Relaxed structures: Fm-3m Pt(110) on P21/m TaSe3(001)

6 cells of Pt(110) on 2 of TaSe3(001), with [1-1-1] along [010]; the film is strained by +3.2% and +2.5% in the plane and −2.5% along its normal. The learned potential PET-MAD placed the film on the substrate, for up to three pairs of terminations. DFT then relaxed up to 6 Å on each side of the interface, with the rest of the substrate held and the rest of the film rigid, and the same atoms of each slab alone.

The interface (Pt54Se48Ta16), relaxed in r2SCAN+rVV10:
118
Lattice="7.032 0 0 0 9.8762 0 0 0 44.8" pbc="T T F"
Se 2.634 9.419 6.909
Se 6.15 9.419 6.909
Se 2.632 6.296 7.597
Se 6.149 6.296 7.597
Se 0.876 3.511 7.849
Se 4.392 3.511 7.849
Ta 0.876 8.168 8.305
Ta 4.392 8.168 8.305
Ta 2.637 4.397 9.584
Ta 6.153 4.397 9.584
Se 2.636 9.16 9.986
Se 6.152 9.16 9.986
Se 0.881 2.489 10.133
Se 4.397 2.489 10.133
Se 0.878 6.246 10.301
Se 4.394 6.246 10.301
Se 2.637 4.483 12.338
Se 6.153 4.483 12.338
Se 2.637 8.241 12.438
Se 6.153 8.241 12.438
Se 0.879 1.606 12.712
Se 4.395 1.606 12.712
Ta 0.879 6.348 13.037
Ta 4.395 6.348 13.037
Ta 2.637 2.583 14.421
Ta 6.153 2.583 14.421
Se 2.637 7.171 14.781
Se 6.153 7.171 14.781
Se 0.879 4.47 15.03
Se 4.395 4.47 15.03
Se 0.879 0.929 15.504
Se 4.395 0.929 15.504
Se 2.637 2.912 17.227
Se 6.153 2.912 17.227
Se 2.637 9.248 17.701
Se 6.153 9.248 17.701
Se 0.879 6.546 17.95
Se 4.395 6.546 17.95
Ta 0.879 1.258 18.31
Ta 4.395 1.258 18.31
Ta 2.637 7.37 19.695
Ta 6.153 7.37 19.695
Se 2.637 2.236 20.019
Se 6.153 2.236 20.019
Se 0.879 5.476 20.294
Se 4.395 5.476 20.294
Se 0.879 9.235 20.393
Se 4.395 9.235 20.393
Se 6.143 1.335 22.5
Se 2.618 7.486 22.462
Se 6.166 7.472 22.478
Se 2.643 1.338 22.584
Se 0.862 4.518 22.681
Se 4.356 4.566 22.662
Ta 4.396 9.337 23.217
Ta 0.867 9.376 23.191
Ta 6.135 5.363 24.415
Ta 2.547 5.458 24.415
Se 2.573 0.262 25.027
Se 6.171 0.271 25.006
Se 4.389 7.276 25.077
Se 4.279 3.68 25.227
Se 0.833 7.211 25.214
Se 0.791 3.672 25.392
Pt 6.663 4.674 27.23
Pt 1.956 6.193 27.166
Pt 2.035 1.187 27.28
Pt 6.583 9.516 27.326
Pt 4.402 2.904 27.423
Pt 4.216 7.838 27.37
Pt 6.736 2.118 28.539
Pt 1.998 3.741 28.527
Pt 4.315 0.456 28.567
Pt 4.292 5.381 28.551
Pt 6.598 7.054 28.571
Pt 1.9 8.661 28.553
Pt 1.977 1.297 29.947
Pt 6.653 4.582 29.929
Pt 1.937 6.217 29.918
Pt 4.331 2.936 30.013
Pt 4.254 7.877 29.968
Pt 6.635 9.512 29.965
Pt 4.301 0.466 31.3
Pt 6.67 2.113 31.286
Pt 1.957 3.775 31.277
Pt 4.292 5.417 31.289
Pt 6.636 7.045 31.292
Pt 1.941 8.7 31.292
Pt 1.959 1.295 32.663
Pt 4.303 2.941 32.663
Pt 6.647 4.587 32.663
Pt 1.959 6.233 32.663
Pt 4.303 7.879 32.663
Pt 6.647 9.525 32.663
Pt 4.305 0.474 33.99
Pt 6.649 2.12 33.99
Pt 1.961 3.766 33.99
Pt 4.305 5.412 33.99
Pt 6.649 7.058 33.99
Pt 1.961 8.704 33.99
Pt 1.965 1.297 35.312
Pt 4.309 2.943 35.312
Pt 6.653 4.589 35.312
Pt 1.965 6.236 35.312
Pt 4.309 7.881 35.312
Pt 6.653 9.528 35.312
Pt 4.312 0.47 36.828
Pt 6.657 2.116 36.828
Pt 1.968 3.762 36.828
Pt 4.312 5.409 36.828
Pt 6.657 7.054 36.828
Pt 1.968 8.7 36.828
Pt 1.969 1.293 37.908
Pt 4.313 2.939 37.908
Pt 6.657 4.585 37.908
Pt 1.969 6.231 37.908
Pt 4.313 7.877 37.908
Pt 6.657 9.523 37.908

The strained slab of Fm-3m Pt(110) alone (Pt54), relaxed in r2SCAN+rVV10:
54
Lattice="7.032 0 0 0 9.8762 0 0 0 24" pbc="T T F"
Pt 2.252 1.46 6.766
Pt 4.599 3.103 6.767
Pt 6.948 4.751 6.767
Pt 2.26 6.398 6.767
Pt 4.598 8.042 6.768
Pt 6.939 9.689 6.767
Pt 4.542 0.606 7.804
Pt 6.89 2.254 7.802
Pt 2.206 3.901 7.801
Pt 4.551 5.545 7.801
Pt 6.893 7.192 7.801
Pt 2.2 8.838 7.803
Pt 1.977 1.312 9.363
Pt 4.322 2.958 9.363
Pt 6.666 4.603 9.363
Pt 1.976 6.25 9.363
Pt 4.319 7.896 9.363
Pt 6.663 9.541 9.363
Pt 4.29 0.475 10.612
Pt 6.635 2.12 10.611
Pt 1.947 3.767 10.61
Pt 4.29 5.413 10.61
Pt 6.632 7.058 10.61
Pt 1.944 8.705 10.611
Pt 1.974 1.305 12.008
Pt 4.318 2.951 12.008
Pt 6.662 4.597 12.008
Pt 1.974 6.243 12.008
Pt 4.318 7.889 12.008
Pt 6.662 9.535 12.008
Pt 4.321 0.484 13.334
Pt 6.665 2.13 13.334
Pt 1.977 3.776 13.334
Pt 4.321 5.422 13.334
Pt 6.665 7.068 13.334
Pt 1.977 8.714 13.334
Pt 1.98 1.308 14.657
Pt 4.324 2.954 14.657
Pt 6.668 4.599 14.657
Pt 1.98 6.246 14.657
Pt 4.324 7.892 14.657
Pt 6.668 9.538 14.657
Pt 4.328 0.48 16.173
Pt 6.672 2.127 16.173
Pt 1.984 3.772 16.173
Pt 4.328 5.419 16.173
Pt 6.672 7.065 16.173
Pt 1.984 8.711 16.173
Pt 1.985 1.303 17.253
Pt 4.329 2.949 17.253
Pt 6.673 4.595 17.253
Pt 1.985 6.241 17.253
Pt 4.329 7.887 17.253
Pt 6.673 9.533 17.253
